Relaxed point defects in ScPt3 (Pm-3m)

Each is one defect in a periodic cell, named by the atoms that it adds and removes. Nearby atoms may have rearranged, and its site needn't be the most stable one. Unless it was free, the lattice is the bulk crystal's, which may come from another functional.

One Sc vacancy (Pt36Sc11), relaxed in r2SCAN:
47
Lattice="3.9778 7.9557 3.9778 3.9778 3.9778 -7.9557 -7.9557 3.9778 3.9778" pbc="T T T"
Pt 2.018 3.978 -5.996
Pt 3.979 5.935 -5.999
Pt 1.989 1.989 -3.978
Sc 0 3.978 -3.978
Pt -2.018 5.995 -3.977
Pt 1.995 5.965 -3.985
Sc -0.007 7.954 -3.98
Sc 4.003 7.956 -4.003
Pt 5.999 9.976 -3.979
Pt 0 1.96 -1.96
Pt -1.989 3.978 -1.989
Pt 1.985 3.975 -1.985
Pt -3.977 5.995 -2.018
Pt -0.004 5.971 -1.993
Pt 3.978 5.967 -1.989
Pt -2.019 7.953 -2.019
Pt 1.995 7.956 -1.995
Pt -0.004 9.936 -1.99
Pt 3.985 9.947 -1.995
Pt 1.985 11.936 -1.985
Pt -1.96 1.96 0
Sc -3.978 3.978 0
Sc -0.001 3.973 -0.001
Pt -1.993 5.971 -0.004
Pt 1.99 5.975 0.004
Sc -3.98 7.954 -0.007
Sc 0 7.956 0
Sc 3.98 7.957 0.007
Pt -1.99 9.936 -0.004
Pt 1.993 9.94 0.004
Sc 0.001 11.938 0.001
Pt -3.978 1.989 1.989
Pt -5.996 3.978 2.018
Pt -1.985 3.975 1.985
Pt 1.989 3.978 1.989
Pt -3.985 5.965 1.995
Pt 0.004 5.975 1.99
Pt -1.995 7.956 1.995
Pt 2.019 7.958 2.019
Pt 0.004 9.94 1.993
Pt -1.985 11.936 1.985
Pt -5.999 5.935 3.979
Pt -1.989 5.967 3.978
Sc -4.003 7.956 4.003
Sc 0.007 7.957 3.98
Pt -1.995 9.947 3.985
Pt -3.979 9.976 5.999

One Pt vacancy (Pt35Sc12), relaxed in r2SCAN:
47
Lattice="3.9778 7.9557 3.9778 3.9778 3.9778 -7.9557 -7.9557 3.9778 3.9778" pbc="T T T"
Sc 3.976 4.042 -7.888
Pt 1.975 4.002 -5.967
Pt -0.002 5.97 -5.961
Pt 1.988 2.006 -3.992
Pt -1.991 5.985 -3.962
Pt 1.977 5.965 -4.006
Sc 3.979 7.891 -4.046
Sc 0 7.956 -3.978
Pt 5.967 9.945 -3.978
Pt 0.005 1.991 -1.964
Pt -1.985 3.969 -1.966
Pt 1.989 3.978 -1.989
Pt -3.979 5.989 -1.991
Pt 3.973 5.965 -2.014
Pt 1.983 7.935 -2.004
Pt -1.978 7.981 -1.99
Pt 0.002 9.942 -1.994
Pt 3.967 9.906 -2.005
Pt -1.975 11.909 -1.989
Pt 1.989 11.933 -1.989
Pt 0 5.924 -1.948
Sc -3.98 8.022 -0.07
Pt -1.986 1.989 0.038
Pt 1.99 5.949 0.014
Pt -1.989 5.967 0
Sc 0.012 7.948 0.005
Sc 3.978 7.956 0
Pt -1.992 9.944 -0.038
Pt 1.99 9.939 0.002
Sc 0.01 11.94 0.005
Sc 3.965 11.926 0.002
Sc 0.003 3.912 0.07
Pt -3.978 6.01 1.948
Pt -5.961 3.999 2.004
Pt -2 3.952 1.99
Pt 0.001 5.945 1.991
Pt -1.993 7.964 1.966
Pt 1.993 7.963 2.01
Pt 0 9.945 1.989
Pt -1.993 11.926 1.968
Pt -1.987 5.949 3.962
Pt -5.954 5.969 4.006
Sc -0.01 7.949 3.973
Sc -3.965 7.963 3.976
Pt -1.99 9.95 3.976
Sc -0.012 11.941 3.973
Pt -3.967 9.984 5.983
